Relaxed crystal structures

CsYTe2 (R-3m), relaxed in r2SCAN+rVV10:
{"group": "R-3m", "cell": {"a": 4.504, "c": 26.566}, "sites": [["Cs", "3a", 0, 0, 0], ["Y", "3b", 0, 0, 0.5], ["Te", "6c", 0, 0, 0.2305]]}

CaTe (P63/mmc), relaxed in r2SCAN+rVV10:
{"group": "P6_3/mmc", "cell": {"a": 4.431, "c": 7.601}, "sites": [["Ca", "2a", 0, 0, 0], ["Te", "2c", "1/3", "2/3", 0.25]]}

BaCaTe2 (R-3m), relaxed in r2SCAN+rVV10:
{"group": "R-3m", "cell": {"a": 4.715, "c": 46.511}, "sites": [["Ba", "6c", 0, 0, 0.379], ["Ca", "6c", 0, 0, 0.1289], ["Te", "3a", 0, 0, 0], ["Te", "3b", 0, 0, 0.5], ["Te", "6c", 0, 0, 0.2418]]}

BaTe (P63/mmc), relaxed in r2SCAN+rVV10:
{"group": "P6_3/mmc", "cell": {"a": 4.881, "c": 16.71}, "sites": [["Ba", "2a", 0, 0, 0], ["Ba", "2d", "1/3", "2/3", 0.75], ["Te", "4f", "1/3", "2/3", 0.1231]]}

BaTe (P-3m1), relaxed in r2SCAN+rVV10:
{"group": "P-3m1", "cell": {"a": 4.893, "c": 20.806}, "sites": [["Ba", "2d", "1/3", "2/3", 0.102], ["Ba", "2d", "1/3", "2/3", 0.6974], ["Ba", "1b", 0, 0, 0.5], ["Te", "1a", 0, 0, 0], ["Te", "2c", 0, 0, 0.204], ["Te", "2d", "1/3", "2/3", 0.4013]]}

BaTe (R-3m), relaxed in r2SCAN+rVV10:
{"group": "R-3m", "cell": {"a": 4.885, "c": 112.716}, "sites": [["Ba", "6c", 0, 0, 0.3145], ["Ba", "6c", 0, 0, 0.3899], ["Ba", "6c", 0, 0, 0.2396], ["Ba", "6c", 0, 0, 0.1302], ["Ba", "3b", 0, 0, 0.5], ["Te", "3a", 0, 0, 0], ["Te", "6c", 0, 0, 0.0378], ["Te", "6c", 0, 0, 0.0754], ["Te", "6c", 0, 0, 0.4453], ["Te", "6c", 0, 0, 0.1849]]}
